Relaxed structures: R-3m NaRhO2(10-14) on Pnma Mg2SiO4(100)

3 cells of NaRhO2(10-14) on 2 of Mg2SiO4(100), with [20-2-1] along [010]; the film is strained by +1.6% and −4.2% in the plane and +1.0% along its normal. The learned potential PET-MAD placed the film on the substrate, for up to three pairs of terminations. DFT then relaxed up to 6 Å on each side of the interface, with the rest of the substrate held and the rest of the film rigid, and the same atoms of each slab alone.

The interface (32 Mg, 27 Na, 118 O, 27 Rh and 16 Si atoms), relaxed in r2SCAN+rVV10:
220
Lattice="0 5.9408 0 -9.4787 0 0 0 0 53.76" pbc="T T F"
Mg -7.301 4.458 7.453
Mg -2.562 4.458 7.453
O -8.155 0.153 7.667
O -3.416 0.153 7.667
O -8.153 2.82 7.669
O -3.414 2.82 7.669
Si -7.503 1.486 8.342
Si -2.764 1.486 8.342
O -5.915 1.486 8.5
O -1.175 1.486 8.5
O -6.012 4.456 8.845
O -1.272 4.456 8.845
Mg -4.775 0.046 9.33
Mg -0.036 0.046 9.33
Mg -4.774 2.926 9.33
Mg -0.035 2.926 9.33
O -8.211 1.485 9.861
O -3.471 1.485 9.861
O -8.364 4.456 10.245
O -3.624 4.456 10.245
Si -6.756 4.456 10.35
Si -2.016 4.456 10.35
O -6.049 3.16 11.035
O -1.31 3.16 11.035
O -6.048 5.751 11.037
O -1.308 5.751 11.037
Mg -7.089 1.485 11.58
Mg -2.35 1.485 11.58
Mg -9.43 4.456 12.15
Mg -4.69 4.456 12.15
O -8.416 0.187 12.756
O -3.677 0.187 12.756
O -8.416 2.784 12.756
O -3.677 2.784 12.756
Si -9.132 1.485 13.459
O -6.008 1.485 13.484
Si -4.392 1.485 13.459
O -1.268 1.485 13.484
O -5.793 4.456 13.861
O -1.053 4.456 13.861
Mg -7.109 0 14.41
Mg -2.37 0 14.41
Mg -7.109 2.97 14.41
Mg -2.37 2.97 14.41
O -8.425 1.485 14.959
O -3.686 1.485 14.959
O -8.21 4.456 15.337
O -3.471 4.456 15.337
Si -5.087 4.456 15.362
Si -0.347 4.456 15.362
O -5.802 3.157 16.065
O -1.063 3.157 16.065
O -5.802 5.754 16.065
O -1.063 5.754 16.065
Mg -4.78 1.485 16.672
Mg -0.041 1.485 16.672
Mg -7.15 4.456 17.206
Mg -2.41 4.456 17.206
O -8.172 0.187 17.814
O -3.432 0.187 17.814
O -8.172 2.784 17.814
O -3.432 2.784 17.814
Si -7.456 1.485 18.517
O -5.841 1.485 18.542
Si -2.717 1.485 18.517
O -1.101 1.485 18.542
O -6.056 4.456 18.919
O -1.316 4.456 18.919
Mg -4.739 0 19.468
Mg 0 0 19.468
Mg -4.739 2.97 19.468
Mg 0 2.97 19.468
O -8.162 1.485 20.017
O -3.423 1.485 20.017
O -8.377 4.456 20.395
Si -6.762 4.456 20.419
O -3.638 4.456 20.395
Si -2.022 4.456 20.419
O -6.046 3.157 21.122
O -1.307 3.157 21.122
O -6.046 5.754 21.122
O -1.307 5.754 21.122
Mg -7.057 1.484 21.746
Mg -2.325 1.482 21.697
Mg -9.422 4.462 22.288
Mg -4.748 4.452 22.3
O -3.706 0.181 22.79
O -3.705 2.773 22.793
O -8.384 0.187 22.889
O -8.39 2.796 22.909
Si -4.396 1.478 23.503
Si -9.104 1.485 23.557
O -1.237 1.469 23.585
O -6.001 1.481 23.669
O -1.033 4.473 24.015
O -5.879 4.483 24.106
Mg -2.367 2.985 24.439
Mg -2.411 5.873 24.442
Mg -7.134 2.999 24.675
Mg -7.147 5.911 24.651
O -3.582 1.465 24.944
O -8.427 1.472 25.097
O -3.486 4.404 25.248
Si -5.042 4.408 25.551
Si -0.459 4.431 25.58
O -8.324 4.49 25.592
O -1.13 3.072 26.145
O -5.65 3.066 26.236
O -1.261 5.727 26.234
O -5.566 5.747 26.351
Mg -0.297 1.414 26.483
Mg -4.583 1.48 26.525
O -3.614 1.268 28.226
Na -2.013 2.973 28.313
O -0.337 1.292 28.415
Na -8.218 2.986 28.415
Rh -1.937 5.873 28.425
O -6.725 1.231 28.486
Rh -5.2 5.849 28.499
Na -5.227 2.989 28.614
Rh -8.251 5.898 28.584
O -3.554 4.574 28.669
O -0.392 4.588 28.723
O -6.738 4.586 28.79
O -5.125 5.829 30.54
O -2.016 5.826 30.463
Na -3.563 1.547 30.64
O -8.336 5.815 30.571
Na -0.426 1.556 30.705
Rh -3.565 4.498 30.72
Rh -0.423 4.502 30.747
Na -6.732 1.535 30.782
Rh -6.731 4.513 30.798
O -8.312 3.208 30.936
O -5.16 3.203 30.936
O -1.989 3.193 30.904
O -3.572 4.342 32.811
O -0.422 4.342 32.829
Na -2.001 0.051 32.948
O -6.733 4.344 32.864
Na -8.322 0.047 32.993
Na -5.142 0.051 32.962
Rh -8.318 3.023 32.984
Rh -5.15 3.022 32.982
Rh -1.998 3.019 32.967
O -6.735 1.701 33.132
O -3.574 1.7 33.119
O -0.417 1.699 33.122
O -8.315 2.846 35.034
O -5.155 2.846 35.034
O -1.996 2.846 35.034
Rh -6.735 1.527 35.188
Rh -3.575 1.527 35.188
Rh -0.416 1.527 35.188
Na -6.735 4.497 35.188
Na -3.575 4.497 35.188
Na -0.416 4.497 35.188
O -8.315 0.208 35.343
O -5.155 0.208 35.343
O -1.996 0.208 35.343
O -6.735 1.35 37.25
O -3.575 1.35 37.25
O -0.416 1.35 37.25
Rh -8.315 0.031 37.405
Rh -5.155 0.031 37.405
Rh -1.996 0.031 37.405
Na -8.315 3.001 37.405
Na -5.155 3.001 37.405
Na -1.996 3.001 37.405
O -6.735 4.652 37.56
O -3.575 4.652 37.56
O -0.416 4.652 37.56
O -8.315 5.794 39.467
O -5.155 5.794 39.467
O -1.996 5.794 39.467
Na -6.735 1.505 39.622
Na -3.575 1.505 39.622
Na -0.416 1.505 39.622
Rh -6.735 4.475 39.622
Rh -3.575 4.475 39.622
Rh -0.416 4.475 39.622
O -8.315 3.156 39.777
O -5.155 3.156 39.777
O -1.996 3.156 39.777
O -6.735 4.298 41.684
O -3.575 4.298 41.684
O -0.416 4.298 41.684
Na -8.315 0.002 41.808
Na -5.155 0.002 41.808
Na -1.996 0.002 41.808
Rh -8.316 2.972 41.824
Rh -5.156 2.972 41.824
Rh -1.997 2.972 41.824
O -6.736 1.647 41.948
O -3.576 1.647 41.948
O -0.417 1.647 41.948
O -8.317 2.771 43.883
O -5.158 2.771 43.883
O -1.998 2.771 43.883
Rh -6.738 1.462 44.022
Rh -3.578 1.462 44.022
Rh -0.419 1.462 44.022
Na -6.737 4.405 44.035
Na -3.578 4.405 44.035
Na -0.418 4.405 44.035
O -8.317 0.143 44.197
O -5.157 0.143 44.197
O -1.998 0.143 44.197
O -6.741 1.285 46.079
O -3.581 1.285 46.079
O -0.422 1.285 46.079
Rh -8.321 5.88 46.187
Rh -5.162 5.88 46.187
Rh -2.002 5.88 46.187
O -6.74 4.621 46.336
O -3.58 4.621 46.336
O -0.421 4.621 46.336
Na -8.318 2.948 46.362
Na -5.158 2.948 46.362
Na -1.999 2.948 46.362

The strained slab of R-3m NaRhO2(10-14) alone (27 Na, 54 O and 27 Rh atoms), relaxed in r2SCAN+rVV10:
108
Lattice="0 5.9408 0 -9.4787 0 0 0 0 32" pbc="T T F"
O -6.732 1.327 7.02
O -3.572 1.327 7.02
O -0.412 1.327 7.02
Na -8.311 3.012 6.986
Na -5.152 3.011 6.99
Na -1.992 3.011 6.987
Rh -8.311 0.081 7.188
Rh -5.152 0.081 7.188
Rh -1.992 0.081 7.188
O -6.731 4.665 7.325
O -3.572 4.665 7.325
O -0.412 4.665 7.325
O -8.311 5.799 9.168
O -5.151 5.799 9.168
O -1.992 5.799 9.168
Na -6.731 1.556 9.334
Na -3.571 1.555 9.334
Na -0.412 1.556 9.333
Rh -6.731 4.497 9.361
Rh -3.572 4.497 9.361
Rh -0.412 4.497 9.361
O -8.311 3.196 9.521
O -5.151 3.196 9.521
O -1.992 3.196 9.521
O -6.731 4.313 11.439
O -3.571 4.313 11.439
O -0.412 4.313 11.439
Na -8.311 0.022 11.582
Na -5.151 0.022 11.582
Na -1.991 0.022 11.582
Rh -8.311 2.995 11.579
Rh -5.151 2.995 11.579
Rh -1.992 2.995 11.579
O -6.731 1.672 11.725
O -3.571 1.672 11.725
O -0.412 1.672 11.725
O -8.311 2.814 13.635
O -5.151 2.814 13.635
O -1.991 2.814 13.635
Rh -6.731 1.495 13.79
Rh -3.571 1.495 13.79
Rh -0.412 1.495 13.79
Na -6.731 4.465 13.79
Na -3.571 4.465 13.79
Na -0.412 4.465 13.79
O -8.311 0.176 13.944
O -5.151 0.176 13.944
O -1.991 0.176 13.944
O -6.731 1.318 15.852
O -3.571 1.318 15.852
O -0.412 1.318 15.852
Na -8.311 2.969 16.006
Na -5.151 2.969 16.006
Na -1.991 2.969 16.006
Rh -8.311 5.939 16.006
Rh -5.151 5.939 16.006
Rh -1.991 5.939 16.006
O -6.731 4.62 16.161
O -3.571 4.62 16.161
O -0.412 4.62 16.161
O -8.311 5.763 18.069
O -5.151 5.763 18.069
O -1.991 5.763 18.069
Na -6.731 1.473 18.223
Na -3.571 1.473 18.223
Na -0.412 1.473 18.223
Rh -6.731 4.443 18.223
Rh -3.571 4.443 18.223
Rh -0.412 4.443 18.223
O -8.311 3.124 18.378
O -5.151 3.124 18.378
O -1.991 3.124 18.378
O -6.731 4.266 20.285
O -3.571 4.266 20.285
O -0.412 4.266 20.285
Rh -8.312 2.94 20.426
Rh -5.152 2.94 20.426
Rh -1.992 2.94 20.426
Na -8.311 5.911 20.409
Na -5.151 5.911 20.409
Na -1.991 5.911 20.409
O -6.731 1.615 20.549
O -3.572 1.615 20.549
O -0.412 1.615 20.549
O -8.313 2.739 22.485
O -5.154 2.739 22.485
O -1.994 2.739 22.485
Rh -6.734 1.43 22.624
Rh -3.574 1.43 22.624
Rh -0.415 1.43 22.624
Na -6.733 4.373 22.636
Na -3.574 4.373 22.636
Na -0.414 4.373 22.636
O -8.313 0.111 22.799
O -5.153 0.111 22.799
O -1.994 0.111 22.799
O -6.737 1.253 24.68
O -3.577 1.253 24.68
O -0.418 1.253 24.68
Rh -8.317 5.848 24.788
Rh -5.157 5.848 24.788
Rh -1.998 5.848 24.788
O -6.736 4.589 24.937
O -3.576 4.589 24.937
O -0.416 4.589 24.937
Na -8.314 2.916 24.963
Na -5.154 2.916 24.963
Na -1.995 2.916 24.963
